Relaxed point defects in KZnH3 (C2/c)

Each is one defect in a periodic cell, named by the atoms that it adds and removes. Nearby atoms may have rearranged, and its site needn't be the most stable one. Unless it was free, the lattice is the bulk crystal's, which may come from another functional.

One Zn vacancy (H54K18Zn17), relaxed in r2SCAN:
89
Lattice="-4.2805 0 10.4224 -1.9882 -11.3775 20.8225 -1.9882 11.3775 20.8225" pbc="T T T"
H -1.015 -0.653 4.038
H -1.8 2.354 7.782
H -0.993 -3.165 9.209
H -1.032 4.373 9.277
H -3.157 0.741 9.35
K -3.118 -1.805 10.401
H -3.919 -2.352 13.003
H -3.315 2.046 13.138
H -2.672 1.659 13.161
H -3.104 -4.413 14.401
K -3.103 -1.906 15.612
H -3.061 0.701 16.817
H -2.271 -1.425 18.191
Zn -2.399 0.268 18.223
H -2.303 6.166 18.198
Zn -2.45 7.867 18.233
H -2.296 -9.004 18.259
Zn -2.423 -7.298 18.287
H -2.981 -6.952 19.748
H -2.998 0.609 19.667
H -3.075 8.226 19.662
K -5.057 1.806 20.69
K -3.11 -2.014 20.84
K -3.101 5.625 20.812
K -5.247 -5.7 20.918
H -3.116 -4.388 22.022
H -5.245 -0.594 22.027
H -3.054 3.175 21.992
H -4.267 -6.26 23.447
Zn -2.904 -5.215 23.416
H -3.044 -0.947 23.423
Zn -4.586 -0.237 23.449
H -4.439 1.472 23.429
Zn -3.03 2.439 23.417
H -3.015 6.607 23.421
H -4.417 9.022 23.447
Zn -3.024 9.998 23.429
H -3.168 -8.787 23.452
Zn -4.559 -7.956 23.469
Zn -4.561 7.323 23.454
H -3.072 -4.387 24.818
H -3.026 3.184 24.839
H -5.341 -8.171 24.885
H -5.224 -0.576 24.879
H -5.171 6.958 24.888
K -3.085 -9.573 25.968
K -5.218 -5.639 25.95
K -2.967 -2.005 25.987
K -2.923 5.638 26.023
K -5.106 1.95 26.12
H -2.905 -6.972 27.239
H -5.189 -3.175 27.214
H -2.956 0.626 27.193
H -5.232 4.452 27.155
H -2.997 8.221 27.184
Zn -3.617 -7.322 28.633
H -5.15 -6.591 28.611
Zn -5.162 -2.417 28.623
H -3.756 -1.453 28.603
Zn -3.579 0.237 28.617
H -5.125 0.966 28.638
Zn -5.198 5.178 28.597
H -3.797 6.144 28.605
Zn -3.627 7.845 28.609
H -5.176 8.566 28.632
Zn -5.194 -9.978 28.704
H -2.941 0.598 30.042
H -5.194 4.401 29.999
H -5.154 -3.125 30.061
K -5.06 1.988 31.242
K -5.121 -5.51 31.279
H -5.147 -0.621 32.388
H -5.146 6.97 32.367
H -5.792 -6.052 33.819
Zn -5.765 -0.25 33.816
H -5.937 1.449 33.829
Zn -5.75 7.326 33.805
H -5.115 -0.612 35.238
K -5.115 -5.57 36.358
K -5.075 1.921 36.448
H -5.087 -3.126 37.636
H -5.112 4.448 37.715
K -7.233 -1.898 41.667
K -5.192 1.831 41.732
H -5.033 -0.639 42.83
H -7.196 -4.414 42.851
H -7.357 3.203 42.889
K -7.238 -1.819 46.859
H -7.205 0.578 48.147
